Relaxed structures: I4/mmm Gd2BiO2(001) on P-3m1 ZrSe2(0001)

5 cells of Gd2BiO2(001) on 6 of ZrSe2(0001), with [010] along [11-20]; the film is strained by +1.6% and −2.2% in the plane and +0.3% along its normal. The learned potential PET-MAD placed the film on the substrate, for up to three pairs of terminations. DFT then relaxed up to 6 Å on each side of the interface, with the rest of the substrate held and the rest of the film rigid, and the same atoms of each slab alone.

The interface (10 Bi, 20 Gd, 20 O, 48 Se and 24 Zr atoms), relaxed in r2SCAN+rVV10:
122
Lattice="3.7959 0 0 0 19.7241 0 0 0 50.4" pbc="T T F"
Se 1.899 1.095 7.614
Se 0.001 4.383 7.614
Se 1.899 7.67 7.614
Se 0.001 10.957 7.614
Se 1.899 14.245 7.614
Se 0.001 17.532 7.614
Zr 1.893 3.279 9.177
Zr 3.791 6.566 9.177
Zr 1.893 9.853 9.177
Zr 3.791 13.141 9.177
Zr 1.893 16.428 9.177
Zr 3.791 19.715 9.177
Se 3.794 2.193 10.734
Se 1.897 5.48 10.734
Se 3.794 8.768 10.734
Se 1.897 12.055 10.734
Se 3.794 15.342 10.734
Se 1.897 18.63 10.734
Se 1.898 1.096 13.753
Se 0 4.383 13.753
Se 1.898 7.671 13.753
Se 0 10.958 13.753
Se 1.898 14.245 13.753
Se 0 17.532 13.753
Zr 0 0 15.32
Zr 1.898 3.287 15.32
Zr 0 6.575 15.32
Zr 1.898 9.862 15.32
Zr 0 13.149 15.32
Zr 1.898 16.437 15.32
Se 0 2.192 16.888
Se 1.898 5.479 16.888
Se 0 8.766 16.888
Se 1.898 12.054 16.888
Se 0 15.341 16.888
Se 1.898 18.628 16.888
Se 1.898 1.096 19.945
Se 0 4.383 19.945
Se 1.898 7.671 19.945
Se 0 10.958 19.945
Se 1.898 14.245 19.945
Se 0 17.532 19.945
Zr 0 0 21.513
Zr 1.898 3.287 21.513
Zr 0 6.575 21.513
Zr 1.898 9.862 21.513
Zr 0 13.149 21.513
Zr 1.898 16.437 21.513
Se 0 2.192 23.08
Se 1.898 5.479 23.08
Se 0 8.766 23.08
Se 1.898 12.054 23.08
Se 0 15.341 23.08
Se 1.898 18.628 23.08
Se 1.895 1.079 25.926
Se 3.792 4.445 25.911
Se 3.792 17.465 26.007
Se 1.895 7.785 26.128
Se 3.792 10.984 26.328
Se 1.894 14.161 26.273
Zr 1.893 3.355 27.412
Zr 3.793 0.002 27.456
Zr 3.793 6.563 27.563
Zr 1.894 16.495 27.6
Zr 1.894 9.883 27.847
Zr 3.792 13.154 27.878
Se 3.791 2.213 28.989
Se 1.896 18.764 29.248
Se 1.896 5.387 29.262
Se 3.791 15.555 29.325
Se 3.791 8.56 29.369
Se 1.895 12.091 29.721
Gd 0.004 17.916 31.526
Gd 0.004 6.278 31.554
Gd 0.005 10.205 31.675
Gd 0.005 13.985 31.697
Gd 0.005 2.239 31.761
O 0.004 0.192 32.59
O 0.004 4.274 32.609
O 1.902 6.241 32.689
O 0.005 8.198 32.673
O 0.005 16.008 32.662
O 1.902 17.955 32.668
O 1.903 2.234 32.813
O 1.903 10.146 32.774
O 0.004 12.093 32.807
O 1.903 14.05 32.785
Gd 1.903 0.166 33.866
Gd 1.903 4.3 33.881
Gd 1.903 8.177 33.904
Gd 1.903 16.031 33.899
Gd 1.903 12.091 33.998
Bi 0.004 2.237 36.062
Bi 0.004 6.182 36.062
Bi 0.004 10.127 36.062
Bi 0.004 14.072 36.062
Bi 0.004 18.016 36.062
Gd 1.891 0.267 38.261
Gd 1.891 4.211 38.261
Gd 1.891 8.156 38.261
Gd 1.891 12.101 38.261
Gd 1.891 16.046 38.261
O 1.893 2.238 39.313
O 1.893 6.183 39.313
O 1.893 10.128 39.313
O 1.893 14.072 39.313
O 1.893 18.017 39.313
O 3.791 0.265 39.382
O 3.791 4.21 39.382
O 3.791 8.155 39.382
O 3.791 12.1 39.382
O 3.791 16.044 39.382
Gd 3.788 2.237 40.455
Gd 3.788 6.182 40.455
Gd 3.788 10.127 40.455
Gd 3.788 14.072 40.455
Gd 3.788 18.016 40.455
Bi 1.892 0.265 42.92
Bi 1.892 4.21 42.92
Bi 1.892 8.154 42.92
Bi 1.892 12.099 42.92
Bi 1.892 16.044 42.92

The strained slab of I4/mmm Gd2BiO2(001) alone (10 Bi, 20 Gd and 20 O atoms), relaxed in r2SCAN+rVV10:
50
Lattice="3.7959 0 0 0 19.7241 0 0 0 25.6" pbc="T T F"
Gd 0.008 2.237 7.155
Gd 0.008 6.182 7.155
Gd 0.008 10.127 7.155
Gd 0.008 14.072 7.155
Gd 0.008 18.017 7.155
O 0.008 0.265 8.119
O 0.008 4.21 8.119
O 0.008 8.155 8.119
O 0.008 12.099 8.119
O 0.008 16.044 8.119
O 1.906 2.237 8.219
O 1.906 6.182 8.219
O 1.906 10.127 8.219
O 1.906 14.072 8.219
O 1.906 18.017 8.219
Gd 1.906 0.265 9.426
Gd 1.906 4.21 9.426
Gd 1.906 8.155 9.426
Gd 1.906 12.099 9.426
Gd 1.906 16.044 9.426
Bi 0.009 2.237 11.489
Bi 0.009 6.182 11.489
Bi 0.009 10.126 11.489
Bi 0.009 14.071 11.489
Bi 0.009 18.016 11.489
Gd 1.896 0.266 13.689
Gd 1.896 4.211 13.689
Gd 1.896 8.156 13.689
Gd 1.896 12.101 13.689
Gd 1.896 16.045 13.689
O 1.897 2.237 14.74
O 1.897 6.182 14.74
O 1.897 10.127 14.74
O 1.897 14.072 14.74
O 1.897 18.017 14.74
O 3.795 0.265 14.809
O 3.795 4.21 14.809
O 3.795 8.154 14.809
O 3.795 12.099 14.809
O 3.795 16.044 14.809
Gd 3.793 2.237 15.883
Gd 3.793 6.181 15.883
Gd 3.793 10.126 15.883
Gd 3.793 14.071 15.883
Gd 3.793 18.016 15.883
Bi 1.896 0.264 18.347
Bi 1.896 4.209 18.347
Bi 1.896 8.154 18.347
Bi 1.896 12.099 18.347
Bi 1.896 16.044 18.347
